Relaxed structures: P42/mnm RuO2(110) on Fm-3m TiC(100)

1 cell of RuO2(110) on 2 of TiC(100), with [001] along [011]; the film is strained by −1.7% and −3.2% in the plane and +1.0% along its normal. The learned potential PET-MAD placed the film on the substrate, for up to three pairs of terminations. DFT then relaxed up to 6 Å on each side of the interface, with the rest of the substrate held and the rest of the film rigid, and the same atoms of each slab alone.

The interface (12 C, 16 O, 8 Ru and 12 Ti atoms), relaxed in r2SCAN+rVV10:
48
Lattice="3.0589 0 0 0 6.1178 0 0 0 38.4" pbc="T T F"
C 3.058 0 7.196
C 3.058 3.059 7.196
Ti 1.528 1.53 7.296
Ti 1.528 4.589 7.296
Ti 3.058 0.002 9.386
C 1.528 1.529 9.369
Ti 3.058 3.061 9.386
C 1.528 4.588 9.369
Ti 1.528 1.532 11.53
C 3.059 3.058 11.522
Ti 1.528 4.591 11.53
C 3.059 6.117 11.522
C 1.529 1.524 13.694
Ti 3.058 3.059 13.686
C 1.529 4.58 13.693
Ti 3.058 6.116 13.684
Ti 1.529 1.522 15.824
Ti 1.529 4.579 15.834
C 3.058 6.112 15.846
C 3.058 3.056 15.858
Ti 3.058 3.054 17.946
Ti 0 0.097 17.963
C 1.529 1.556 18.048
C 1.529 4.661 17.992
O 1.529 3.945 19.204
O 0 5.942 19.986
Ru 1.529 1.112 20.208
O 0 2.267 20.564
Ru 0 4.126 20.675
O 1.53 4.2 21.827
O 1.529 0.891 22.298
Ru 0 0.936 23.578
O 0 2.811 23.639
Ru 1.53 4.011 23.734
O 0 5.198 23.741
O 1.529 0.937 24.916
O 1.53 3.995 25.6
Ru 3.058 3.996 26.835
Ru 1.531 0.938 26.877
O 0.002 2.115 26.859
O 0.002 5.876 26.857
O 1.529 3.997 28.065
O 1.532 0.933 28.825
Ru 1.533 3.994 29.942
Ru 3.058 0.935 30.129
O 0.003 2.825 30.085
O 0.004 5.164 30.091
O 1.526 0.938 31.259

The strained slab of P42/mnm RuO2(110) alone (16 O and 8 Ru atoms), relaxed in r2SCAN+rVV10:
24
Lattice="3.0589 0 0 0 6.1178 0 0 0 25.6" pbc="T T F"
O 1.532 3.809 6.79
Ru 0.003 3.811 7.899
O 0.003 1.921 7.99
O 0.003 5.702 7.985
Ru 1.533 0.753 8.139
O 1.532 3.811 9.234
O 1.532 0.75 10.001
Ru 0.003 0.75 11.236
O 0.003 2.626 11.188
Ru 1.532 3.809 11.167
O 0.003 4.992 11.19
O 1.532 0.75 12.459
O 1.533 3.808 13.144
Ru 1.534 0.751 14.421
O 0.005 1.929 14.403
Ru 0.002 3.809 14.379
O 0.005 5.689 14.4
O 1.532 3.81 15.609
O 1.535 0.746 16.368
Ru 1.536 3.807 17.486
O 0.006 2.638 17.628
O 0.007 4.977 17.635
Ru 0.002 0.748 17.673
O 1.529 0.751 18.803
